Relaxed structures from a DFT study of the ligand transfer F* + Ga(CH3)3 → CH3* + GaF(CH3)2, which hands CH3 to a top Zn atom (originally bonded to 4 F and 1 O) on fluorinated wurtzite ZnO(10-10), with 11.9 F per nm²

They can include metastable forms and reference structures, such as a clean host or a free molecule. Learned potentials proposed many of the starting structures, and made any amorphous part.

A slab (3 C, 32 F, 1 Ga, 9 H, 48 O and 64 Zn atoms), relaxed in r2SCAN+rVV10 with the first 72 atoms held:
157
Lattice="12.232 0 0 -5.4269 10.9622 0 0 0 30" pbc="T T F"
F 7.604 2.604 6
F 3.189 5.344 6
F -1.225 8.085 6
F 6.592 10.825 6
F 5.708 0.108 6.566
F 1.293 2.848 6.566
F 9.11 5.589 6.566
F 4.696 8.329 6.566
Zn 0.763 1.065 7.164
Zn 8.58 3.806 7.164
Zn 4.166 6.546 7.164
Zn -0.249 9.287 7.164
Zn 6.806 1.475 7.353
Zn 2.391 4.216 7.353
Zn -2.023 6.957 7.353
Zn 5.794 9.697 7.353
O 2.419 0.333 7.753
O 10.237 3.073 7.753
O 5.822 5.814 7.753
O 1.407 8.554 7.753
F 8.484 0.379 7.923
F 4.069 3.119 7.923
F -0.345 5.86 7.923
F 7.472 8.6 7.923
O 11.643 0.29 8.563
Zn 10.093 1.431 8.645
O 7.228 3.031 8.563
Zn 5.678 4.171 8.645
O 2.813 5.771 8.563
Zn 1.264 6.912 8.645
O -1.601 8.512 8.563
Zn -3.151 9.652 8.645
Zn 3.641 1.34 8.679
Zn -0.774 4.081 8.679
Zn 7.043 6.822 8.679
Zn 2.629 9.562 8.679
F 5.519 0.695 8.988
F 1.105 3.436 8.988
F 8.922 6.176 8.988
F 4.507 8.917 8.988
Zn 12.2 0.006 10.413
Zn 7.785 2.747 10.413
Zn 3.371 5.487 10.413
Zn -1.044 8.228 10.413
O 9.46 1.704 10.505
O 5.045 4.444 10.505
O 0.63 7.185 10.505
O -3.784 9.925 10.505
O 3.331 1.725 10.573
O -1.083 4.466 10.573
O 6.734 7.206 10.573
O 2.319 9.947 10.573
Zn 6.114 0.017 10.766
Zn 1.699 2.757 10.766
Zn -2.716 5.498 10.766
Zn 5.102 8.238 10.766
Zn 9.171 0.023 11.44
Zn 10.832 2.724 11.447
Zn 4.756 2.763 11.44
Zn 0.342 5.504 11.44
Zn 6.417 5.465 11.447
Zn -4.073 8.244 11.44
Zn 2.002 8.205 11.447
Zn -2.412 10.946 11.447
O 0.27 1.677 11.48
O 6.446 1.766 11.519
O 8.087 4.417 11.48
O 2.031 4.507 11.519
O -2.384 7.247 11.519
O 3.673 7.158 11.48
O -0.742 9.898 11.48
O 5.433 9.988 11.519
O 2.492 0.293 13.346
O 8.659 0.388 13.31
Zn 0.798 1.304 13.338
O 10.296 3.03 13.342
O 4.264 3.131 13.323
Zn 8.605 4.055 13.346
O -0.152 5.87 13.312
Zn 4.217 6.81 13.339
O 1.468 8.518 13.343
O 7.649 8.614 13.306
Zn -0.21 9.562 13.348
Zn 6.978 1.412 13.381
Zn 2.583 4.146 13.371
O 5.887 5.758 13.354
Zn -1.827 6.891 13.362
Zn 5.971 9.634 13.376
Zn -0.481 4.102 14.02
Zn 7.315 6.859 14.034
Zn 3.908 1.39 14.087
Zn 2.901 9.6 14.061
O 5.546 0.343 14.225
O 1.145 3.058 14.174
O 8.958 5.827 14.171
O 4.542 8.563 14.211
O 11.681 0.328 14.348
O 7.261 3.073 14.349
O 2.864 5.82 14.316
O -1.573 8.56 14.317
Zn 9.998 1.362 14.424
Zn 1.189 6.847 14.418
Zn -3.252 9.593 14.418
Zn 5.58 4.098 14.478
F -1.079 4.783 15.8
F 6.739 7.519 15.829
F 3.316 2.048 15.87
F 2.294 10.229 15.851
Zn 9.27 5.446 16.044
Zn 1.44 2.673 16.072
Zn 4.859 8.176 16.103
Zn 0.411 10.96 16.131
Zn 0.089 0.053 16.207
Zn 7.877 2.767 16.213
Zn 3.504 5.527 16.166
Zn -0.948 8.289 16.155
O 9.439 1.627 16.272
O 5.053 4.404 16.35
O 0.612 7.161 16.272
O -3.788 9.868 16.277
F 1.759 4.544 16.629
F 6.26 1.754 16.876
F -2.533 7.205 16.863
F 5.285 9.942 16.898
O 3.614 7.192 17.028
O 0.226 1.717 17.062
O 8.149 4.423 17.05
O -0.737 9.89 17.088
Zn 0.165 5.562 17.369
Zn 9.036 0.081 17.482
Zn 8.026 8.297 17.467
Zn 10.788 2.437 17.643
Zn 1.968 7.965 17.575
Zn 4.57 2.919 17.701
Zn 6.495 5.142 17.65
Zn -2.408 10.602 17.666
F 3.614 1.357 18.308
F -0.87 4.214 18.25
F 6.932 6.938 18.263
F 2.506 9.688 18.286
H 3.501 4.768 18.504
F 9.861 1.21 18.824
F 1.087 6.611 18.798
F -3.373 9.385 18.828
H 2.187 3.552 18.887
F 5.887 3.768 18.855
C 2.967 4.204 19.279
H 4.083 7.327 19.744
H 3.664 3.651 19.911
Ga 2.2 5.705 20.407
C 3.438 7.209 20.619
H 2.906 8.148 20.789
H -0.053 4.647 20.957
C 0.672 5.233 21.525
H 4.089 7.044 21.482
H 0.173 6.123 21.911
H 0.992 4.629 22.377

A slab (3 C, 32 F, 1 Ga, 9 H, 48 O and 64 Zn atoms), relaxed in r2SCAN+rVV10 with the first 72 atoms held:
157
Lattice="12.232 0 0 -5.4269 10.9622 0 0 0 30" pbc="T T F"
F 7.604 2.604 6
F 3.189 5.344 6
F -1.225 8.085 6
F 6.592 10.825 6
F 5.708 0.108 6.566
F 1.293 2.848 6.566
F 9.11 5.589 6.566
F 4.696 8.329 6.566
Zn 0.763 1.065 7.164
Zn 8.58 3.806 7.164
Zn 4.166 6.546 7.164
Zn -0.249 9.287 7.164
Zn 6.806 1.475 7.353
Zn 2.391 4.216 7.353
Zn -2.023 6.957 7.353
Zn 5.794 9.697 7.353
O 2.419 0.333 7.753
O 10.237 3.073 7.753
O 5.822 5.814 7.753
O 1.407 8.554 7.753
F 8.484 0.379 7.923
F 4.069 3.119 7.923
F -0.345 5.86 7.923
F 7.472 8.6 7.923
O 11.643 0.29 8.563
Zn 10.093 1.431 8.645
O 7.228 3.031 8.563
Zn 5.678 4.171 8.645
O 2.813 5.771 8.563
Zn 1.264 6.912 8.645
O -1.601 8.512 8.563
Zn -3.151 9.652 8.645
Zn 3.641 1.34 8.679
Zn -0.774 4.081 8.679
Zn 7.043 6.822 8.679
Zn 2.629 9.562 8.679
F 5.519 0.695 8.988
F 1.105 3.436 8.988
F 8.922 6.176 8.988
F 4.507 8.917 8.988
Zn 12.2 0.006 10.413
Zn 7.785 2.747 10.413
Zn 3.371 5.487 10.413
Zn -1.044 8.228 10.413
O 9.46 1.704 10.505
O 5.045 4.444 10.505
O 0.63 7.185 10.505
O -3.784 9.925 10.505
O 3.331 1.725 10.573
O -1.083 4.466 10.573
O 6.734 7.206 10.573
O 2.319 9.947 10.573
Zn 6.114 0.017 10.766
Zn 1.699 2.757 10.766
Zn -2.716 5.498 10.766
Zn 5.102 8.238 10.766
Zn 9.171 0.023 11.44
Zn 10.832 2.724 11.447
Zn 4.756 2.763 11.44
Zn 0.342 5.504 11.44
Zn 6.417 5.465 11.447
Zn -4.073 8.244 11.44
Zn 2.002 8.205 11.447
Zn -2.412 10.946 11.447
O 0.27 1.677 11.48
O 6.446 1.766 11.519
O 8.087 4.417 11.48
O 2.031 4.507 11.519
O -2.384 7.247 11.519
O 3.673 7.158 11.48
O -0.742 9.898 11.48
O 5.433 9.988 11.519
O 2.492 0.294 13.346
O 8.66 0.388 13.31
Zn 0.798 1.305 13.338
O 10.297 3.03 13.342
O 4.264 3.131 13.322
Zn 8.606 4.054 13.346
O -0.152 5.869 13.312
Zn 4.218 6.811 13.339
O 1.468 8.518 13.343
O 7.649 8.615 13.305
Zn -0.21 9.561 13.348
Zn 6.978 1.411 13.382
Zn 2.582 4.146 13.372
O 5.888 5.758 13.353
Zn -1.827 6.89 13.362
Zn 5.972 9.635 13.376
Zn -0.481 4.102 14.024
Zn 7.316 6.859 14.034
Zn 3.908 1.39 14.086
Zn 2.901 9.6 14.06
O 5.546 0.342 14.224
O 1.145 3.058 14.176
O 8.958 5.826 14.171
O 4.543 8.564 14.209
O 11.681 0.329 14.349
O 7.261 3.073 14.348
O 2.865 5.82 14.314
O -1.575 8.56 14.316
Zn 9.999 1.363 14.425
Zn 1.19 6.846 14.418
Zn -3.253 9.593 14.42
Zn 5.58 4.099 14.477
F -1.083 4.78 15.803
F 6.741 7.523 15.828
F 2.296 10.231 15.849
F 3.318 2.054 15.867
Zn 9.268 5.446 16.045
Zn 1.443 2.676 16.076
Zn 4.861 8.18 16.101
Zn 0.411 10.956 16.129
Zn 0.09 0.057 16.208
Zn 7.876 2.771 16.213
Zn 3.504 5.528 16.165
Zn -0.95 8.286 16.153
O 9.438 1.631 16.272
O 5.051 4.403 16.347
O 0.611 7.16 16.272
O -3.791 9.867 16.279
F 1.757 4.549 16.623
F 6.259 1.752 16.873
F -2.539 7.206 16.862
F 5.285 9.945 16.897
O 3.614 7.196 17.023
O 0.223 1.721 17.062
O 8.142 4.426 17.052
O -0.735 9.885 17.087
Zn 0.168 5.566 17.375
Zn 9.036 0.086 17.482
Zn 8.018 8.294 17.466
Zn 10.788 2.442 17.645
Zn 1.969 7.967 17.574
Zn 4.57 2.909 17.69
Zn 6.486 5.142 17.654
Zn -2.407 10.59 17.67
F 3.612 1.349 18.3
F -0.865 4.218 18.256
F 6.915 6.94 18.262
F 2.506 9.692 18.284
H 3.49 4.737 18.502
F 9.857 1.216 18.824
F 1.099 6.615 18.8
F -3.374 9.374 18.83
H 2.159 3.543 18.882
F 5.873 3.766 18.853
C 2.947 4.182 19.278
H 4.029 7.352 19.67
H 3.637 3.613 19.903
Ga 2.217 5.695 20.408
C 3.485 7.175 20.603
H 2.992 8.103 20.9
H -0.014 4.603 20.995
H 4.231 6.941 21.367
C 0.677 5.258 21.528
H 0.142 6.161 21.825
H 0.996 4.741 22.435

A slab (3 C, 32 F, 1 Ga, 9 H, 48 O and 64 Zn atoms), relaxed in r2SCAN+rVV10 with the first 72 atoms held:
157
Lattice="12.232 0 0 -5.4269 10.9622 0 0 0 30" pbc="T T F"
F 7.604 2.604 6
F 3.189 5.344 6
F -1.225 8.085 6
F 6.592 10.825 6
F 5.708 0.108 6.566
F 1.293 2.848 6.566
F 9.11 5.589 6.566
F 4.696 8.329 6.566
Zn 0.763 1.065 7.164
Zn 8.58 3.806 7.164
Zn 4.166 6.546 7.164
Zn -0.249 9.287 7.164
Zn 6.806 1.475 7.353
Zn 2.391 4.216 7.353
Zn -2.023 6.957 7.353
Zn 5.794 9.697 7.353
O 2.419 0.333 7.753
O 10.237 3.073 7.753
O 5.822 5.814 7.753
O 1.407 8.554 7.753
F 8.484 0.379 7.923
F 4.069 3.119 7.923
F -0.345 5.86 7.923
F 7.472 8.6 7.923
O 11.643 0.29 8.563
Zn 10.093 1.431 8.645
O 7.228 3.031 8.563
Zn 5.678 4.171 8.645
O 2.813 5.771 8.563
Zn 1.264 6.912 8.645
O -1.601 8.512 8.563
Zn -3.151 9.652 8.645
Zn 3.641 1.34 8.679
Zn -0.774 4.081 8.679
Zn 7.043 6.822 8.679
Zn 2.629 9.562 8.679
F 5.519 0.695 8.988
F 1.105 3.436 8.988
F 8.922 6.176 8.988
F 4.507 8.917 8.988
Zn 12.2 0.006 10.413
Zn 7.785 2.747 10.413
Zn 3.371 5.487 10.413
Zn -1.044 8.228 10.413
O 9.46 1.704 10.505
O 5.045 4.444 10.505
O 0.63 7.185 10.505
O -3.784 9.925 10.505
O 3.331 1.725 10.573
O -1.083 4.466 10.573
O 6.734 7.206 10.573
O 2.319 9.947 10.573
Zn 6.114 0.017 10.766
Zn 1.699 2.757 10.766
Zn -2.716 5.498 10.766
Zn 5.102 8.238 10.766
Zn 9.171 0.023 11.44
Zn 10.832 2.724 11.447
Zn 4.756 2.763 11.44
Zn 0.342 5.504 11.44
Zn 6.417 5.465 11.447
Zn -4.073 8.244 11.44
Zn 2.002 8.205 11.447
Zn -2.412 10.946 11.447
O 0.27 1.677 11.48
O 6.446 1.766 11.519
O 8.087 4.417 11.48
O 2.031 4.507 11.519
O -2.384 7.247 11.519
O 3.673 7.158 11.48
O -0.742 9.898 11.48
O 5.433 9.988 11.519
O 2.482 0.288 13.342
O 8.668 0.386 13.316
Zn 0.796 1.318 13.345
O 10.305 3.035 13.344
O 4.253 3.131 13.306
Zn 8.626 4.075 13.343
O 5.881 5.777 13.34
O -0.161 5.87 13.313
Zn 4.195 6.807 13.347
O 7.652 8.611 13.309
Zn -0.216 9.535 13.341
Zn 6.996 1.418 13.372
Zn 2.576 4.151 13.375
Zn -1.84 6.888 13.375
O 1.474 8.511 13.352
Zn 5.972 9.629 13.375
Zn 3.924 1.373 14.036
Zn 7.317 6.857 14.047
Zn -0.49 4.114 14.05
Zn 2.897 9.604 14.069
O 5.56 0.331 14.178
O 1.142 3.072 14.201
O 8.957 5.825 14.216
O 4.535 8.562 14.21
O 11.671 0.333 14.335
O 7.275 3.085 14.323
O 2.841 5.818 14.337
O -1.563 8.549 14.341
Zn 9.997 1.372 14.429
Zn 5.59 4.105 14.422
Zn 1.164 6.849 14.439
Zn -3.242 9.584 14.425
F 3.34 2.031 15.817
F -1.096 4.785 15.831
F 6.725 7.511 15.831
F 2.313 10.274 15.874
Zn 1.465 2.668 16.089
Zn 9.25 5.452 16.113
Zn 4.849 8.17 16.097
Zn 0.41 10.938 16.074
Zn 0.075 0.041 16.186
Zn 7.895 2.82 16.187
Zn 3.485 5.527 16.187
Zn -0.937 8.284 16.204
O 9.433 1.662 16.281
O 5.034 4.398 16.264
O 0.598 7.125 16.299
O -3.806 9.863 16.271
F 6.223 1.791 16.73
F 1.869 4.453 16.84
F -2.543 7.218 16.898
F 5.253 9.951 16.867
O -0.807 9.961 17.032
O 0.243 1.694 17.05
O 8.034 4.465 17.071
O 3.644 7.18 17.061
Zn 9.027 0.088 17.467
Zn 4.62 2.85 17.499
Zn 0.19 5.514 17.453
Zn 8.023 8.321 17.488
Zn 10.818 2.406 17.652
Zn 6.375 5.197 17.657
Zn 1.972 7.82 17.684
Zn -2.455 10.676 17.662
F 3.457 1.51 18.251
F -0.935 4.185 18.263
F 6.913 6.973 18.271
F 2.517 9.633 18.301
F 9.944 1.122 18.815
F 5.359 4.043 18.83
F 1.151 6.486 18.811
F -3.398 9.456 18.831
H 5.768 1.104 19.121
H 7.492 1.594 19.137
H -0.259 8.94 19.269
C 6.688 1.121 19.712
C 0.134 9.023 20.29
Ga 1.671 10.251 20.336
H 6.51 1.784 20.563
H 0.337 8.023 20.669
H -0.678 9.456 20.884
H 4.147 10.502 20.966
H 3.629 8.812 21.144
C 3.333 9.852 21.29
H 3.194 10.001 22.364

A molecule (2 C, 1 F, 1 Ga and 6 H atoms), relaxed in r2SCAN+rVV10:
10
pbc="F F F"
F 0.609 1.403 -1.609
Ga 0.125 0.277 -0.332
C -1.793 0.013 -0.327
H -2.282 0.956 -0.075
H -2.12 -0.266 -1.329
H -2.114 -0.75 0.381
C 1.658 -0.333 0.681
H 1.413 -1.129 1.381
H 2.428 -0.681 -0.008
H 2.075 0.509 1.237
